Relaxed surfaces of FeNiGa6 (Pmn21)

Miller indices refer to the conventional cell with roughly a = 6.4 Å, b = 6.2 Å, c = 6.2 Å. A slab's termination, or an adsorbate's site, needn't be the most stable one. Unless it was free, the lattice is the bulk crystal's, which may come from another functional.

A (111) slab (8 Fe, 48 Ga and 8 Ni atoms), relaxed in RPBE with the first 30 atoms held:
64
Lattice="9.1298 0 0 -0.3413 15.6901 0 0 0 20.7738" pbc="T T F"
Ga 4.189 6.749 8.907
Ga 7.098 7.794 8.883
Ga 8.583 14.594 8.907
Ga 2.362 15.639 8.883
Fe 7.749 1.105 9.096
Ni 1.655 6.516 9.09
Fe 3.014 8.95 9.096
Ni 6.049 14.361 9.09
Ga 4.678 3.897 9.185
Ga -0.057 11.742 9.185
Ga 5.306 1.021 9.377
Ga 0.57 8.866 9.377
Fe 3.184 2.102 9.808
Fe 7.579 9.948 9.808
Ga 0.741 1.863 9.979
Ga 2.015 4.306 9.993
Ga 5.135 9.708 9.979
Ga 6.409 12.151 9.993
Ga 7.269 2.678 10.833
Ga 6.58 5.41 10.781
Ga 2.533 10.523 10.833
Ga 1.844 13.255 10.781
Ga 0.113 6.306 10.907
Ga 4.508 14.151 10.907
Ga 2.827 7.602 11.146
Ga 7.222 15.447 11.146
Ga 2.998 0.599 11.748
Ga 7.392 8.444 11.748
Ga 4.359 2.993 11.83
Ga 8.753 10.838 11.83
Ga 2.318 7.773 6.86
Ga 6.712 15.618 6.86
Ga 2.554 5.198 7.047
Ga 6.948 13.043 7.047
Ga 0.233 1.296 7.224
Ga 4.627 9.141 7.224
Ga 2.346 2.69 7.521
Ga 6.74 10.535 7.521
Ga 8.764 5.621 8.084
Ga 4.028 13.466 8.084
Ga 7.328 3.335 8.152
Ga 2.592 11.18 8.152
Ni 6.286 5.554 8.494
Ni 1.55 13.399 8.494
Ni 1.78 2.901 12.019
Ni 6.174 10.746 12.019
Ni 6.445 3.881 12.691
Fe 7.735 6.25 12.696
Ni 1.71 11.726 12.691
Fe 2.999 14.095 12.696
Ga 8.92 4.109 12.82
Ga 4.185 11.954 12.82
Ga 2.703 4.984 12.978
Ga 7.097 12.829 12.978
Ga 0.517 1.086 13.062
Ga 4.912 8.932 13.062
Ga 5.311 6.144 13.282
Ga 0.576 13.989 13.282
Fe 3.108 7.333 13.421
Fe 7.502 15.178 13.421
Ga 6.905 1.691 13.544
Ga 2.17 9.537 13.544
Ga 0.714 6.983 13.558
Ga 5.108 14.828 13.558

A (111) slab (8 Fe, 48 Ga and 8 Ni atoms), relaxed in RPBE with the first 32 atoms held:
64
Lattice="9.1298 0 0 -0.3413 15.6901 0 0 0 20.7738" pbc="T T F"
Ga 2.318 7.773 5.61
Ga 6.712 15.618 5.61
Ga 2.554 5.198 5.797
Ga 6.948 13.043 5.797
Ga 0.233 1.296 5.974
Ga 4.627 9.141 5.974
Ga 2.346 2.69 6.271
Ga 6.74 10.535 6.271
Ga 8.764 5.621 6.834
Ga 4.028 13.466 6.834
Ga 7.328 3.335 6.902
Ga 2.592 11.18 6.902
Ni 6.286 5.554 7.244
Ni 1.55 13.399 7.244
Ga 7.098 7.794 7.633
Ga 2.362 15.639 7.633
Ga 4.189 6.749 7.657
Ga 8.583 14.594 7.657
Fe 7.749 1.105 7.846
Ni 1.655 6.516 7.84
Fe 3.014 8.95 7.846
Ni 6.049 14.361 7.84
Ga 4.678 3.897 7.935
Ga -0.057 11.742 7.935
Ga 5.306 1.021 8.127
Ga 0.57 8.866 8.127
Fe 3.184 2.102 8.558
Fe 7.579 9.948 8.558
Ga 0.741 1.863 8.729
Ga 2.015 4.306 8.743
Ga 5.135 9.708 8.729
Ga 6.409 12.151 8.743
Ga 6.526 5.46 9.569
Ga 1.79 13.305 9.569
Ga 7.268 2.556 9.672
Ga 0.124 6.314 9.68
Ga 2.533 10.401 9.672
Ga 4.518 14.159 9.68
Ga 2.846 7.54 9.914
Ga 7.24 15.385 9.914
Ga 2.922 0.6 10.658
Ga 4.296 3.08 10.701
Ga 7.317 8.445 10.658
Ga 8.69 10.925 10.701
Ni 1.765 2.896 10.792
Ni 6.159 10.742 10.792
Ni 6.439 3.882 11.46
Fe 7.719 6.225 11.472
Ni 1.703 11.727 11.46
Fe 2.984 14.07 11.472
Ga 8.905 4.102 11.573
Ga 4.169 11.947 11.573
Ga 2.648 4.999 11.801
Ga 7.042 12.845 11.801
Ga 0.452 1.117 11.858
Ga 4.846 8.962 11.858
Ga 5.292 6.151 12.103
Ga 0.557 13.996 12.103
Fe 3.076 7.341 12.201
Fe 7.47 15.186 12.201
Ga 0.679 6.996 12.335
Ga 5.073 14.841 12.335
Ga 6.851 1.694 12.358
Ga 2.116 9.539 12.358

A (111) slab (8 Fe, 48 Ga and 8 Ni atoms), relaxed in RPBE with the first 32 atoms held:
64
Lattice="9.1298 0 0 -0.3413 15.6901 0 0 0 20.7738" pbc="T T F"
Ga 6.905 1.691 5.98
Ga 0.714 6.983 5.965
Ga 2.17 9.537 5.98
Ga 5.108 14.828 5.965
Fe 3.108 7.333 6.103
Fe 7.502 15.178 6.103
Ga 5.311 6.144 6.241
Ga 0.576 13.989 6.241
Ga 0.517 1.086 6.462
Ga 2.703 4.984 6.546
Ga 4.912 8.932 6.462
Ga 7.097 12.829 6.546
Ga 8.92 4.109 6.704
Ga 4.185 11.954 6.704
Ni 6.445 3.881 6.833
Fe 7.735 6.25 6.828
Ni 1.71 11.726 6.833
Fe 2.999 14.095 6.828
Ni 1.78 2.901 7.505
Ni 6.174 10.746 7.505
Ga 4.359 2.993 7.694
Ga 8.753 10.838 7.694
Ga 2.998 0.599 7.776
Ga 7.392 8.444 7.776
Ga 2.827 7.602 8.378
Ga 7.222 15.447 8.378
Ga 0.113 6.306 8.617
Ga 4.508 14.151 8.617
Ga 7.269 2.678 8.691
Ga 6.58 5.41 8.743
Ga 2.533 10.523 8.691
Ga 1.844 13.255 8.743
Ga 2.134 4.394 9.428
Ga 6.528 12.239 9.428
Ga 0.717 1.85 9.476
Ga 5.112 9.695 9.476
Fe 3.2 2.147 9.807
Fe 7.594 9.992 9.807
Ga 5.299 1.02 10.284
Ga 0.564 8.865 10.284
Ni 1.684 6.587 10.369
Ni 6.078 14.432 10.369
Fe 7.729 1.113 10.496
Fe 2.993 8.958 10.496
Ga 4.698 3.852 10.696
Ga -0.038 11.697 10.696
Ga 4.217 6.726 10.793
Ga 7.061 7.828 10.77
Ga 8.611 14.571 10.793
Ga 2.325 15.673 10.77
Ni 6.333 5.558 11.056
Ni 1.598 13.403 11.056
Ga 7.413 3.371 11.371
Ga 8.795 5.668 11.436
Ga 2.677 11.216 11.371
Ga 4.06 13.513 11.436
Ga 2.274 2.794 12.01
Ga 6.668 10.639 12.01
Ga 0.232 1.351 12.3
Ga 4.627 9.196 12.3
Ga 2.298 5.277 12.524
Ga 6.692 13.122 12.524
Ga 2.259 7.839 12.706
Ga 6.653 15.684 12.706

A (111) slab with H added as an adsorbate (8 Fe, 48 Ga, 1 H and 8 Ni atoms), relaxed in RPBE with the first 32 atoms held:
65
Lattice="9.1298 0 0 -0.3413 15.6901 0 0 0 20.7738" pbc="T T F"
Ga 2.318 7.773 5.61
Ga 6.712 15.618 5.61
Ga 2.554 5.198 5.797
Ga 6.948 13.043 5.797
Ga 0.233 1.296 5.974
Ga 4.627 9.141 5.974
Ga 2.346 2.69 6.271
Ga 6.74 10.535 6.271
Ga 8.764 5.621 6.834
Ga 4.028 13.466 6.834
Ga 7.328 3.335 6.902
Ga 2.592 11.18 6.902
Ni 6.286 5.554 7.244
Ni 1.55 13.399 7.244
Ga 7.098 7.794 7.633
Ga 2.362 15.639 7.633
Ga 4.189 6.749 7.657
Ga 8.583 14.594 7.657
Fe 7.749 1.105 7.846
Ni 1.655 6.516 7.84
Fe 3.014 8.95 7.846
Ni 6.049 14.361 7.84
Ga 4.678 3.897 7.935
Ga -0.057 11.742 7.935
Ga 5.306 1.021 8.127
Ga 0.57 8.866 8.127
Fe 3.184 2.102 8.558
Fe 7.579 9.948 8.558
Ga 0.741 1.863 8.729
Ga 2.015 4.306 8.743
Ga 5.135 9.708 8.729
Ga 6.409 12.151 8.743
Ga 6.527 5.454 9.57
Ga 1.787 13.274 9.594
Ga 4.478 14.151 9.644
Ga 7.269 2.54 9.681
Ga 0.124 6.32 9.681
Ga 2.524 10.407 9.663
Ga 2.842 7.548 9.915
Ga 7.227 15.367 9.919
Ga 2.924 0.61 10.621
Ga 4.297 3.084 10.704
Ga 7.308 8.45 10.656
Ga 8.688 10.918 10.669
Ni 1.766 2.903 10.79
Ni 6.145 10.756 10.791
Ni 6.442 3.876 11.462
Fe 7.716 6.227 11.471
Ni 1.674 11.695 11.459
Fe 2.993 14.129 11.52
Ga 8.906 4.106 11.569
Ga 4.146 11.97 11.569
Ga 0.443 1.142 11.844
Ga 2.649 5 11.805
Ga 7.106 12.84 11.809
Ga 4.829 8.98 11.852
Ga 5.293 6.16 12.097
Fe 3.076 7.34 12.199
Ga 0.629 14.036 12.152
Fe 7.497 15.189 12.214
Ga 0.678 6.997 12.332
Ga 5.102 14.802 12.339
Ga 6.856 1.684 12.369
Ga 2.099 9.537 12.378
H 2.682 14.575 12.979

A (111) slab with H added as an adsorbate (8 Fe, 48 Ga, 1 H and 8 Ni atoms), relaxed in RPBE with the first 32 atoms held:
65
Lattice="9.1298 0 0 -0.3413 15.6901 0 0 0 20.7738" pbc="T T F"
Ga 2.318 7.773 5.61
Ga 6.712 15.618 5.61
Ga 2.554 5.198 5.797
Ga 6.948 13.043 5.797
Ga 0.233 1.296 5.974
Ga 4.627 9.141 5.974
Ga 2.346 2.69 6.271
Ga 6.74 10.535 6.271
Ga 8.764 5.621 6.834
Ga 4.028 13.466 6.834
Ga 7.328 3.335 6.902
Ga 2.592 11.18 6.902
Ni 6.286 5.554 7.244
Ni 1.55 13.399 7.244
Ga 7.098 7.794 7.633
Ga 2.362 15.639 7.633
Ga 4.189 6.749 7.657
Ga 8.583 14.594 7.657
Fe 7.749 1.105 7.846
Ni 1.655 6.516 7.84
Fe 3.014 8.95 7.846
Ni 6.049 14.361 7.84
Ga 4.678 3.897 7.935
Ga -0.057 11.742 7.935
Ga 5.306 1.021 8.127
Ga 0.57 8.866 8.127
Fe 3.184 2.102 8.558
Fe 7.579 9.948 8.558
Ga 0.741 1.863 8.729
Ga 2.015 4.306 8.743
Ga 5.135 9.708 8.729
Ga 6.409 12.151 8.743
Ga 6.533 5.462 9.57
Ga 1.742 13.284 9.583
Ga 7.264 2.551 9.675
Ga 0.13 6.317 9.677
Ga 2.517 10.394 9.662
Ga 4.466 14.219 9.655
Ga 2.855 7.538 9.915
Ga 7.206 15.385 9.901
Ga 2.899 0.605 10.709
Ga 4.307 3.066 10.697
Ga 7.343 8.45 10.652
Ga 8.725 10.938 10.691
Ni 1.776 2.903 10.791
Ni 6.201 10.737 10.791
Ga 4.236 11.953 11.42
Ni 6.437 3.894 11.459
Fe 7.734 6.232 11.471
Ni 1.755 11.692 11.491
Fe 2.953 14.038 11.499
Ga 8.906 4.116 11.572
Ga 0.348 1.256 11.849
Ga 2.676 4.992 11.806
Ga 7.097 12.865 11.795
Ga 4.872 8.95 11.858
Ga 5.309 6.146 12.106
Ga 0.565 14.235 12.092
Fe 3.101 7.325 12.195
Fe 7.45 15.217 12.183
Ga 0.703 6.985 12.332
Ga 6.769 1.698 12.359
Ga 2.139 9.503 12.384
Ga 5.046 14.818 12.368
H 2.266 12.961 12.576
